Relaxed structures: F-43m AlP(110) on Pbca ZnAs(010)

2 cells of AlP(110) on 1 of ZnAs(010), with [001] along [100]; the film is strained by +3.6% and −2.5% in the plane and −0.8% along its normal. The learned potential PET-MAD placed the film on the substrate, for up to three pairs of terminations. DFT then relaxed up to 6 Å on each side of the interface, with the rest of the substrate held and the rest of the film rigid, and the same atoms of each slab alone.

The interface (20 Al, 28 As, 20 P and 28 Zn atoms), relaxed in r2SCAN+rVV10:
96
Lattice="5.6609 0 0 0 7.5307 0 0 0 56" pbc="T T F"
As 2.031 0.744 6.705
As 4.864 3.019 6.704
Zn 3.239 4.708 7.393
Zn 0.407 6.588 7.387
As 0.787 4.324 8.047
As 3.617 6.973 8.047
Zn 5.599 1.324 8.34
Zn 2.772 2.435 8.34
Zn 5.476 4.753 10.272
Zn 2.648 6.544 10.274
As 0.792 0.77 10.581
As 3.623 2.996 10.582
As 2.053 4.53 11.624
As 4.884 6.766 11.624
Zn 3.051 1.005 11.926
Zn 0.22 2.761 11.926
Zn 3.051 4.77 13.861
Zn 0.22 6.526 13.861
As 2.053 0.765 14.164
As 4.884 3.001 14.164
As 0.777 4.53 15.232
As 3.608 6.766 15.232
Zn 5.441 1.005 15.534
Zn 2.61 2.761 15.534
Zn 5.441 4.77 17.469
Zn 2.61 6.526 17.469
As 0.777 0.765 17.771
As 3.608 3.001 17.771
As 2.053 4.53 18.839
As 4.884 6.766 18.839
Zn 3.051 1.005 19.141
Zn 0.22 2.761 19.141
Zn 3.051 4.77 21.076
Zn 0.22 6.526 21.076
As 2.053 0.765 21.378
As 4.884 3.001 21.378
As 0.777 4.53 22.446
As 3.608 6.766 22.446
Zn 5.441 1.005 22.748
Zn 2.61 2.761 22.748
Zn 5.441 4.77 24.683
Zn 2.61 6.526 24.683
As 0.777 0.765 24.986
As 3.608 3.001 24.986
As 4.881 6.762 26.028
As 2.044 4.535 26.052
Zn 3.041 0.988 26.329
Zn 0.235 2.778 26.333
Zn 3.062 4.674 28.294
Zn 0.154 6.5 28.287
As 4.841 2.98 28.526
As 2.055 0.693 28.554
As 0.762 4.455 29.648
As 3.612 6.694 29.576
Zn 5.539 1.014 29.788
Zn 2.547 2.608 30.104
P 5.518 4.655 31.878
Al 4.022 2.764 32.018
Al 4.21 6.651 31.989
P 5.581 0.999 32.083
Al 1.319 4.694 33.803
P 2.739 6.573 33.831
Al 1.375 0.967 33.903
P 2.75 2.859 33.984
P 5.587 0.935 35.791
Al 4.191 2.842 35.827
P 5.596 4.731 35.752
Al 4.144 6.59 35.769
Al 1.328 0.949 37.703
P 2.756 2.832 37.703
Al 1.328 4.715 37.703
P 2.756 6.598 37.703
P 5.587 0.95 39.62
Al 4.159 2.832 39.62
P 5.587 4.715 39.62
Al 4.159 6.597 39.62
Al 1.328 0.949 41.537
P 2.756 2.832 41.537
Al 1.328 4.715 41.537
P 2.756 6.598 41.537
P 5.587 0.95 43.454
Al 4.159 2.832 43.454
P 5.587 4.715 43.454
Al 4.159 6.597 43.454
Al 1.341 0.951 45.346
Al 1.341 4.717 45.346
P 2.781 2.834 45.383
P 2.781 6.599 45.383
P 5.586 0.948 47.272
P 5.586 4.714 47.272
Al 4.157 2.83 47.36
Al 4.157 6.596 47.36
Al 1.742 0.948 48.734
Al 1.742 4.714 48.734
P 2.888 2.83 49.353
P 2.888 6.595 49.353

The strained slab of F-43m AlP(110) alone (20 Al and 20 P atoms), relaxed in r2SCAN+rVV10:
40
Lattice="5.6609 0 0 0 7.5307 0 0 0 30.72" pbc="T T F"
P 0.042 0.944 6.567
P 0.042 4.709 6.567
Al 4.546 2.826 7.192
Al 4.546 6.592 7.192
Al 1.303 0.942 8.564
Al 1.303 4.707 8.564
P 2.733 2.825 8.659
P 2.734 6.59 8.659
P 5.598 0.94 10.548
P 5.598 4.706 10.548
Al 4.156 2.823 10.586
Al 4.155 6.589 10.586
Al 1.315 0.938 12.485
P 2.742 2.821 12.485
Al 1.315 4.703 12.485
P 2.742 6.586 12.485
P 5.573 0.938 14.402
Al 4.145 2.82 14.402
P 5.573 4.704 14.402
Al 4.145 6.586 14.402
Al 1.315 0.938 16.318
P 2.742 2.821 16.318
Al 1.315 4.703 16.318
P 2.742 6.586 16.318
P 5.573 0.938 18.235
Al 4.145 2.82 18.235
P 5.573 4.704 18.235
Al 4.145 6.586 18.235
Al 1.328 0.94 20.128
Al 1.328 4.705 20.128
P 2.767 2.823 20.164
P 2.767 6.588 20.164
P 5.573 0.937 22.053
Al 4.144 2.819 22.142
P 5.573 4.702 22.053
Al 4.144 6.584 22.142
Al 1.728 0.937 23.515
Al 1.728 4.702 23.515
P 2.874 2.818 24.135
P 2.874 6.583 24.135
